Computed properties of Ti2GaSb3 (P-4m2)

Ti2GaSb3 was modelled from Ti2ZnSb3 (P-4m2; itself a constructed crystal) by replacing Zn by Ga.

Method
Structure relaxed by r2SCAN in our DFT code. Relaxed separately: PBEsol (our DFT code).

Computing times, on virtual CPUs of a shared AMD EPYC server
Method | k-points | One run
r2SCAN (our DFT code) | 10×10×5 | 63 s on 1 CPU
PBEsol (our DFT code) | 10×10×5 | 40 s on 1 CPU
LAK (VASP) | 10×10×5 | not given
OFR2 (VASP) | 10×10×5 | not given
HSE06 (our DFT code) | 8×8×4 | 63 s on 4 CPUs
One run is the wall time to compute the 6-atom cell from scratch, at fixed geometry with those k-points, plus any analysis of its bands, orbitals and charges, which differs between methods.

The plasma energy is the unscreened one, from the bands' slopes on the Fermi surface, which was sampled on a fine grid of its own, and not on the k-mesh. It is not the plasmon's energy, which is shifted by transitions between bands. Among metals that have been measured, Drude fits to optical data mostly come within 10% of such values for simple and noble metals. They are up to about 40% lower for transition metals and their compounds, and lower still for strongly correlated ones. The mean over directions is a root mean square, and can be far from the value in any one direction: here the values in the basal plane and along c differ by a factor of up to 2.5. The resistivity is only the part that phonons cause in a perfect, ordered crystal, by the Boltzmann equation with harmonic phonons and no thermal expansion. In tests, half of 74 compounds measured 1.1 to 2 times r2SCAN's value, or 1.2 to 2.1 times PBEsol's, in part from their defects. A quarter measured more, carbides often several times as much, and a few about a third less than was computed. The mean over directions is the inverse of the mean conductivity, and is near a polycrystal's value.

Structure
{"space_group": "P-4m2 (No. 115)", "abc_angstrom": [3.818, 3.818, 8.347], "angles": [90, 90, 90], "sites": [["Ti", "2g", 0, 0.5, 0.2584], ["Ga", "1a", 0, 0, 0], ["Sb", "1b", 0.5, 0.5, 0], ["Sb", "2g", 0.5, 0, 0.3833]]}

Properties
Property | Method and value
Formation energy (eV/atom) | r2SCAN gives −0.419, PBEsol gives −0.449
Volume per atom (Å³) | r2SCAN gives 20.28, PBEsol gives 19.72
Resistivity from phonons at 300 K (mean over directions), in μΩ cm | r2SCAN gives 34.7, PBEsol gives 29.2
Drude plasma energy (mean over directions), in eV | r2SCAN gives 3.55, PBEsol gives 3.49

It has no band gap in r2SCAN, and the states at the Fermi level are mainly Ti d. It has none in HSE06 either. LAK in the program VASP disagrees on the formation energy, giving −0.282 eV/atom.

Stability
At 0 K, r2SCAN finds no imaginary vibration in a supercell of 192 atoms.